Relaxed surfaces of MgBaPb (P4/nmm)

Miller indices refer to the conventional cell with roughly a = 5.0 Å, c = 8.2 Å. A slab's termination, or an adsorbate's site, needn't be the most stable one. Unless it was free, the lattice is the bulk crystal's, which may come from another functional.

A (001) slab (4 Ba, 4 Mg and 4 Pb atoms), relaxed in r2SCAN:
12
Lattice="4.9867 0 0 0 4.9867 0 0 0 29.471" pbc="T T F"
Ba 3.74 3.74 7.946
Pb 1.247 1.247 8.822
Mg 3.74 1.247 10.617
Mg 1.247 3.74 10.617
Pb 3.74 3.74 12.383
Ba 1.247 1.247 13.336
Ba 3.74 3.74 16.135
Pb 1.247 1.247 17.088
Mg 3.74 1.247 18.854
Mg 1.247 3.74 18.854
Pb 3.74 3.74 20.649
Ba 1.247 1.247 21.525
